Relaxed structures: WSSe on BiOBr

In the stack, the two sheets are strained by up to about 3% to share a cell.

The stack (Bi22Br22O22S18Se18W18), relaxed in r2SCAN+rVV10:
120
Lattice="8.6419 0 0 -3.5781 19.1272 0 0 0 26.4663" pbc="T T F"
Br 4.32 -0.001 6.985
Br 0.853 1.739 6.985
Br 6.026 3.478 6.984
Br 2.557 5.218 6.985
Br -0.91 6.957 6.985
Br 4.264 8.693 6.985
Br 0.799 10.434 6.985
Br 5.972 12.169 6.985
Br 2.505 13.909 6.985
Br -0.964 15.649 6.985
Br 4.209 17.386 6.985
Bi 6.908 0.869 8.585
Bi 3.439 2.607 8.584
Bi -0.029 4.347 8.585
Bi 5.146 6.085 8.585
Bi 1.678 7.824 8.585
Bi 6.852 9.564 8.584
Bi 3.383 11.302 8.586
Bi -0.084 13.039 8.584
Bi 5.09 14.779 8.584
Bi 1.622 16.519 8.585
Bi -1.845 18.257 8.586
O 8.64 0 9.848
O 5.173 1.738 9.848
O 7.758 2.608 9.85
O 1.705 3.476 9.848
O 4.291 4.345 9.85
O 6.879 5.217 9.848
O 3.412 6.955 9.849
O -0.057 8.693 9.85
O 5.118 10.432 9.85
O 1.649 12.172 9.85
O -1.816 13.909 9.849
O 3.358 15.649 9.848
O -0.111 17.388 9.848
O 2.587 0.87 9.85
O 0.824 6.087 9.852
O 5.998 7.825 9.852
O 2.531 9.563 9.852
O -0.936 11.301 9.852
O 4.238 13.04 9.851
O 0.769 14.78 9.85
O -2.697 16.516 9.851
O 2.477 18.257 9.851
Bi 4.318 0.002 11.111
Bi 0.852 1.74 11.113
Bi 6.028 3.474 11.113
Bi 2.561 5.214 11.111
Bi -0.909 6.957 11.111
Bi 4.264 8.694 11.112
Bi 0.795 10.432 11.114
Bi 5.971 12.171 11.116
Bi 2.503 13.91 11.113
Bi -0.964 15.647 11.11
Bi 4.208 17.387 11.109
Br 6.905 0.878 12.711
Br 3.437 2.603 12.719
Br -0.035 4.336 12.706
Br 5.132 6.084 12.705
Br 1.671 7.828 12.718
Br -1.784 9.565 12.721
Br 3.389 11.304 12.719
Br -0.084 13.041 12.722
Br 5.095 14.774 12.718
Br 1.635 16.513 12.702
Br -1.841 18.265 12.695
Se 4.021 0.872 16.235
Se 0.94 1.939 16.23
Se 6.502 3.006 16.232
Se 3.423 4.075 16.24
Se 2.834 7.251 16.246
Se -0.252 8.314 16.239
Se 5.306 9.377 16.238
Se 2.227 10.438 16.238
Se -0.849 11.502 16.236
Se 4.716 12.568 16.236
Se 1.639 13.632 16.236
Se -1.444 14.696 16.237
Se 4.114 15.762 16.244
Se 3.523 18.934 16.246
Se 0.349 5.138 16.251
Se 5.916 6.194 16.254
Se 1.033 16.823 16.255
Se -2.042 17.877 16.257
W 0.309 0.173 17.939
W 5.872 1.234 17.93
W 2.793 2.297 17.927
W -0.287 3.359 17.93
W 5.276 4.421 17.936
W 2.198 5.486 17.943
W -0.881 6.55 17.945
W 4.68 7.611 17.941
W 1.599 8.671 17.935
W -1.482 9.734 17.932
W 4.081 10.798 17.931
W 1.003 11.86 17.931
W -2.075 12.923 17.931
W 3.487 13.986 17.933
W 0.406 15.047 17.936
W -2.675 16.108 17.941
W 2.888 17.173 17.945
W -0.19 18.238 17.945
S 4.022 0.885 19.457
S 0.943 1.945 19.454
S 6.505 3.003 19.455
S 3.425 4.063 19.458
S 0.345 5.126 19.463
S 5.907 6.191 19.464
S 2.828 7.258 19.463
S -0.251 8.323 19.46
S 5.31 9.384 19.458
S 2.231 10.444 19.456
S -0.848 11.505 19.455
S 4.716 12.567 19.455
S 1.637 13.629 19.457
S -1.443 14.69 19.459
S 4.117 15.753 19.463
S 1.036 16.816 19.465
S -2.043 17.881 19.465
S 3.521 18.947 19.461
